Relaxed structures from a DFT study of atomic O adsorbed on bare W(110)

They can include metastable forms and reference structures, such as a clean host or a free molecule. Learned potentials proposed many of the starting structures, and made any amorphous part.

A slab (OW64), relaxed in rev-vdW-DF2 with the first 32 atoms held:
65
Lattice="10.9873 0 0 -3.6624 10.3589 0 0 0 24.0792" pbc="T T F"
W 0.916 1.295 5.016
W 3.662 1.295 5.016
W 6.409 1.295 5.016
W 9.156 1.295 5.016
W 0 3.885 5.016
W 2.747 3.885 5.016
W 5.494 3.885 5.016
W 8.24 3.885 5.016
W -0.916 6.474 5.016
W 1.831 6.474 5.016
W 4.578 6.474 5.016
W 7.325 6.474 5.016
W -1.831 9.064 5.016
W 0.916 9.064 5.016
W 3.662 9.064 5.016
W 6.409 9.064 5.016
W 0 0 7.259
W 2.747 0 7.259
W 5.494 0 7.259
W 8.24 0 7.259
W -0.916 2.59 7.259
W 1.831 2.59 7.259
W 4.578 2.59 7.259
W 7.325 2.59 7.259
W -1.831 5.179 7.259
W 0.916 5.179 7.259
W 3.662 5.179 7.259
W 6.409 5.179 7.259
W -2.747 7.77 7.259
W 0 7.77 7.259
W 2.747 7.77 7.259
W 5.494 7.77 7.259
W 0.914 1.297 9.508
W 3.653 1.299 9.498
W 6.405 1.297 9.511
W 9.16 1.292 9.496
W -0.003 3.883 9.503
W 2.745 3.88 9.51
W 5.491 3.886 9.517
W 8.236 3.888 9.511
W -0.92 6.475 9.506
W 1.829 6.476 9.502
W 4.582 6.477 9.51
W 7.318 6.482 9.497
W -1.832 9.065 9.51
W 0.913 9.068 9.506
W 3.663 9.067 9.503
W 6.407 9.065 9.507
W 2.743 0.016 11.672
W 8.235 0.003 11.669
W 10.985 0.002 11.673
W 7.383 2.55 11.687
W 1.846 2.597 11.675
W 4.57 2.611 11.728
W 10.067 2.594 11.67
W -1.828 5.186 11.657
W 0.899 5.182 11.676
W 3.577 5.24 11.662
W 6.386 5.181 11.728
W -0.014 7.779 11.67
W 2.739 7.783 11.676
W 5.492 7.753 11.675
W 8.224 7.768 11.672
W 1.827 10.354 11.657
O 6.03 3.506 12.894

A slab (OW64), relaxed in vdW-DF2 with the first 32 atoms held:
65
Lattice="11.2424 0 0 -3.7475 10.5994 0 0 0 24.6384" pbc="T T F"
W 0.937 1.325 5.133
W 3.747 1.325 5.133
W 6.558 1.325 5.133
W 9.369 1.325 5.133
W 0 3.975 5.133
W 2.811 3.975 5.133
W 5.622 3.975 5.133
W 8.431 3.975 5.133
W -0.937 6.625 5.133
W 1.873 6.625 5.133
W 4.684 6.625 5.133
W 7.495 6.625 5.133
W -1.874 9.274 5.133
W 0.937 9.274 5.133
W 3.747 9.274 5.133
W 6.558 9.274 5.133
W 0 0 7.427
W 2.811 0 7.427
W 5.622 0 7.427
W 8.431 0 7.427
W -0.937 2.65 7.427
W 1.873 2.65 7.427
W 4.684 2.65 7.427
W 7.495 2.65 7.427
W -1.874 5.299 7.427
W 0.937 5.299 7.427
W 3.747 5.299 7.427
W 6.558 5.299 7.427
W -2.811 7.95 7.427
W 0 7.95 7.427
W 2.811 7.95 7.427
W 5.622 7.95 7.427
W 0.935 1.327 9.732
W 3.737 1.329 9.722
W 6.555 1.327 9.738
W 9.373 1.322 9.718
W -0.002 3.972 9.727
W 2.809 3.969 9.734
W 5.617 3.977 9.741
W 8.428 3.977 9.738
W -0.942 6.625 9.731
W 1.872 6.626 9.725
W 4.689 6.627 9.734
W 7.488 6.633 9.722
W -1.874 9.275 9.735
W 0.935 9.278 9.731
W 3.749 9.277 9.727
W 6.556 9.276 9.731
W 2.806 0.014 11.948
W 8.427 0.003 11.947
W 11.239 0.002 11.948
W 10.301 2.653 11.948
W -1.869 5.31 11.931
W 3.654 5.366 11.937
W 8.417 7.949 11.948
W -0.014 7.959 11.945
W 1.866 10.592 11.931
W 7.573 2.596 11.965
W 1.896 2.654 11.952
W 4.668 2.67 12.006
W 0.921 5.3 11.952
W 6.533 5.309 12.006
W 5.625 7.928 11.952
W 2.806 7.964 11.952
O 6.188 3.575 13.175

A slab (OW64), relaxed in RPBE with the first 32 atoms held:
65
Lattice="11.0749 0 0 -3.6916 10.4415 0 0 0 24.2712" pbc="T T F"
W 0.923 1.306 5.057
W 3.691 1.306 5.057
W 6.46 1.306 5.057
W 9.229 1.306 5.057
W 0 3.916 5.057
W 2.769 3.916 5.057
W 5.538 3.916 5.057
W 8.306 3.916 5.057
W -0.923 6.526 5.057
W 1.846 6.526 5.057
W 4.615 6.526 5.057
W 7.383 6.526 5.057
W -1.846 9.136 5.057
W 0.923 9.136 5.057
W 3.691 9.136 5.057
W 6.46 9.136 5.057
W 0 0 7.317
W 2.769 0 7.317
W 5.538 0 7.317
W 8.306 0 7.317
W -0.923 2.61 7.317
W 1.846 2.61 7.317
W 4.615 2.61 7.317
W 7.384 2.61 7.317
W -1.846 5.22 7.317
W 0.923 5.22 7.317
W 3.691 5.22 7.317
W 6.46 5.22 7.317
W -2.769 7.831 7.317
W 0 7.831 7.317
W 2.769 7.831 7.317
W 5.538 7.831 7.317
W 0.922 1.307 9.586
W 3.682 1.309 9.576
W 6.456 1.308 9.591
W 9.232 1.303 9.575
W -0.003 3.913 9.581
W 2.767 3.91 9.588
W 5.535 3.917 9.596
W 8.302 3.918 9.591
W -0.927 6.527 9.585
W 1.844 6.527 9.58
W 4.618 6.528 9.588
W 7.377 6.533 9.575
W -1.847 9.137 9.588
W 0.92 9.14 9.585
W 3.692 9.139 9.581
W 6.458 9.137 9.586
W -1.84 5.227 11.749
W 1.842 10.434 11.749
W 2.764 0.016 11.764
W 8.3 0.004 11.762
W 11.073 0.002 11.765
W 1.863 2.618 11.767
W 4.609 2.631 11.822
W 7.437 2.574 11.783
W 10.146 2.615 11.763
W 0.908 5.222 11.77
W 6.439 5.22 11.822
W 3.605 5.283 11.754
W -0.015 7.841 11.763
W 2.762 7.844 11.77
W 5.536 7.813 11.767
W 8.29 7.83 11.764
O 6.081 3.532 13.006
